Relaxed structures: Ti3AlB4

In Ti3AlB4, one Al atom in 4 was replaced by Cd or In. All runs used one cell of 32 atoms, in which the atoms and the lattice relaxed.

Ti3AlB4 (Pmmm), relaxed in r2SCAN+SOC (our DFT code):
{"group": "Pmmm", "cell": {"a": 3.03, "b": 3.291, "c": 8.228}, "sites": [["Al", "1g", 0, 0.5, 0.5], ["B", "2r", 0, 0.5, 0.2152], ["B", "2t", 0.5, 0.5, 0.108], ["Ti", "1a", 0, 0, 0], ["Ti", "2s", 0.5, 0, 0.3044]]}

Ti3AlB4 (Pmmm), relaxed in OFR2 (VASP):
{"group": "Pmmm", "cell": {"a": 3.031, "b": 3.283, "c": 8.218}, "sites": [["Al", "1g", 0, 0.5, 0.5], ["B", "2r", 0, 0.5, 0.2161], ["B", "2t", 0.5, 0.5, 0.108], ["Ti", "1a", 0, 0, 0], ["Ti", "2s", 0.5, 0, 0.305]]}

Ti3AlB4 (Pmmm), relaxed in HSE06 (our DFT code):
{"group": "Pmmm", "cell": {"a": 3.019, "b": 3.271, "c": 8.209}, "sites": [["Al", "1g", 0, 0.5, 0.5], ["B", "2r", 0, 0.5, 0.2156], ["B", "2t", 0.5, 0.5, 0.108], ["Ti", "1a", 0, 0, 0], ["Ti", "2s", 0.5, 0, 0.3038]]}

Cd substituting for Al in Ti3AlB4 (Pmmm), 1 in 4, relaxed in r2SCAN (our DFT code):
{"group": "Fmmm", "cell": {"a": 6.568, "b": 12.139, "c": 16.715}, "sites": [["Al", "4a", 0, 0, 0], ["Al", "8h", 0, 0.2481, 0], ["B", "8i", 0, 0, 0.1434], ["B", "8i", 0, 0, 0.353], ["B", "16m", 0, 0.1252, 0.1963], ["B", "16m", 0, 0.1254, 0.3029], ["B", "16m", 0, 0.2499, 0.3565], ["Cd", "4b", 0, 0, 0.5], ["Ti", "8d", 0.25, 0, 0.25], ["Ti", "8f", 0.25, 0.25, 0.25], ["Ti", "32p", 0.2499, 0.1255, 0.1001]]}

Cd substituting for Al in Ti3AlB4 (Pmmm), 1 in 4, relaxed in PBEsol (our DFT code):
{"group": "Fmmm", "cell": {"a": 6.499, "b": 12.101, "c": 16.662}, "sites": [["Al", "4a", 0, 0, 0], ["Al", "8h", 0, 0.2484, 0], ["B", "8i", 0, 0, 0.1434], ["B", "8i", 0, 0, 0.3532], ["B", "16m", 0, 0.1251, 0.1965], ["B", "16m", 0, 0.1254, 0.3028], ["B", "16m", 0, 0.2499, 0.3564], ["Cd", "4b", 0, 0, 0.5], ["Ti", "8d", 0.25, 0, 0.25], ["Ti", "8f", 0.25, 0.25, 0.25], ["Ti", "32p", 0.25, 0.1255, 0.1001]]}

Cd substituting for Al in Ti3AlB4 (Pmmm), 1 in 4, relaxed in r2SCAN+SOC (our DFT code):
{"group": "Fmmm", "cell": {"a": 6.569, "b": 12.136, "c": 16.714}, "sites": [["Al", "4a", 0, 0, 0], ["Al", "8h", 0, 0.2481, 0], ["B", "8i", 0, 0, 0.1434], ["B", "8i", 0, 0, 0.353], ["B", "16m", 0, 0.1252, 0.1963], ["B", "16m", 0, 0.1254, 0.3029], ["B", "16m", 0, 0.2499, 0.3565], ["Cd", "4b", 0, 0, 0.5], ["Ti", "8d", 0.25, 0, 0.25], ["Ti", "8f", 0.25, 0.25, 0.25], ["Ti", "32p", 0.25, 0.1255, 0.1001]]}

Cd substituting for Al in Ti3AlB4 (Pmmm), 1 in 4, relaxed in OFR2 (VASP):
{"group": "Fmmm", "cell": {"a": 6.55, "b": 12.141, "c": 16.693}, "sites": [["Al", "4a", 0, 0, 0], ["Al", "8h", 0, 0.2484, 0], ["B", "8i", 0, 0, 0.1429], ["B", "8i", 0, 0, 0.3535], ["B", "16m", 0, 0.1252, 0.1963], ["B", "16m", 0, 0.1254, 0.303], ["B", "16m", 0, 0.2499, 0.357], ["Cd", "4b", 0, 0, 0.5], ["Ti", "8d", 0.25, 0, 0.25], ["Ti", "8f", 0.25, 0.25, 0.25], ["Ti", "32p", 0.2498, 0.1255, 0.0998]]}

Cd substituting for Al in Ti3AlB4 (Pmmm), 1 in 4, relaxed in HSE06 (our DFT code):
{"group": "Fmmm", "cell": {"a": 6.528, "b": 12.094, "c": 16.693}, "sites": [["Al", "4a", 0, 0, 0], ["Al", "8h", 0, 0.2483, 0], ["B", "8i", 0, 0, 0.1433], ["B", "8i", 0, 0, 0.3531], ["B", "16m", 0, 0.1252, 0.1963], ["B", "16m", 0, 0.1254, 0.3029], ["B", "16m", 0, 0.2499, 0.3566], ["Cd", "4b", 0, 0, 0.5], ["Ti", "8d", 0.25, 0, 0.25], ["Ti", "8f", 0.25, 0.25, 0.25], ["Ti", "32p", 0.2499, 0.1256, 0.1006]]}

In substituting for Al in Ti3AlB4 (Pmmm), 1 in 4, relaxed in r2SCAN (our DFT code):
{"group": "Fmmm", "cell": {"a": 6.594, "b": 12.147, "c": 16.685}, "sites": [["Al", "4a", 0, 0, 0], ["Al", "8h", 0, 0.2468, 0], ["B", "8i", 0, 0, 0.1432], ["B", "8i", 0, 0, 0.3526], ["B", "16m", 0, 0.1251, 0.1962], ["B", "16m", 0, 0.1255, 0.3031], ["B", "16m", 0, 0.2499, 0.3567], ["In", "4b", 0, 0, 0.5], ["Ti", "8d", 0.25, 0, 0.25], ["Ti", "8f", 0.25, 0.25, 0.25], ["Ti", "32p", 0.2492, 0.1259, 0.1003]]}

In substituting for Al in Ti3AlB4 (Pmmm), 1 in 4, relaxed in PBEsol (our DFT code):
{"group": "Fmmm", "cell": {"a": 6.523, "b": 12.108, "c": 16.641}, "sites": [["Al", "4a", 0, 0, 0], ["Al", "8h", 0, 0.2469, 0], ["B", "8i", 0, 0, 0.1433], ["B", "8i", 0, 0, 0.3527], ["B", "16m", 0, 0.1251, 0.1964], ["B", "16m", 0, 0.1255, 0.3029], ["B", "16m", 0, 0.2499, 0.3566], ["In", "4b", 0, 0, 0.5], ["Ti", "8d", 0.25, 0, 0.25], ["Ti", "8f", 0.25, 0.25, 0.25], ["Ti", "32p", 0.2494, 0.1259, 0.1003]]}

In substituting for Al in Ti3AlB4 (Pmmm), 1 in 4, relaxed in r2SCAN+SOC (our DFT code):
{"group": "Fmmm", "cell": {"a": 6.595, "b": 12.144, "c": 16.684}, "sites": [["Al", "4a", 0, 0, 0], ["Al", "8h", 0, 0.2467, 0], ["B", "8i", 0, 0, 0.1432], ["B", "8i", 0, 0, 0.3526], ["B", "16m", 0, 0.1251, 0.1962], ["B", "16m", 0, 0.1255, 0.3031], ["B", "16m", 0, 0.2499, 0.3567], ["In", "4b", 0, 0, 0.5], ["Ti", "8d", 0.25, 0, 0.25], ["Ti", "8f", 0.25, 0.25, 0.25], ["Ti", "32p", 0.2492, 0.1259, 0.1002]]}

In substituting for Al in Ti3AlB4 (Pmmm), 1 in 4, relaxed in OFR2 (VASP):
{"group": "Fmmm", "cell": {"a": 6.577, "b": 12.148, "c": 16.657}, "sites": [["Al", "4a", 0, 0, 0], ["Al", "8h", 0, 0.247, 0], ["B", "8i", 0, 0, 0.1427], ["B", "8i", 0, 0, 0.3532], ["B", "16m", 0, 0.1251, 0.1962], ["B", "16m", 0, 0.1255, 0.3031], ["B", "16m", 0, 0.2499, 0.3572], ["In", "4b", 0, 0, 0.5], ["Ti", "8d", 0.25, 0, 0.25], ["Ti", "8f", 0.25, 0.25, 0.25], ["Ti", "32p", 0.2492, 0.1259, 0.0999]]}

In substituting for Al in Ti3AlB4 (Pmmm), 1 in 4, relaxed in HSE06 (our DFT code):
{"group": "Fmmm", "cell": {"a": 6.556, "b": 12.104, "c": 16.649}, "sites": [["Al", "4a", 0, 0, 0], ["Al", "8h", 0, 0.2468, 0], ["B", "8i", 0, 0, 0.1431], ["B", "8i", 0, 0, 0.3529], ["B", "16m", 0, 0.1251, 0.1962], ["B", "16m", 0, 0.1255, 0.3032], ["B", "16m", 0, 0.2499, 0.3569], ["In", "4b", 0, 0, 0.5], ["Ti", "8d", 0.25, 0, 0.25], ["Ti", "8f", 0.25, 0.25, 0.25], ["Ti", "32p", 0.2492, 0.126, 0.1007]]}
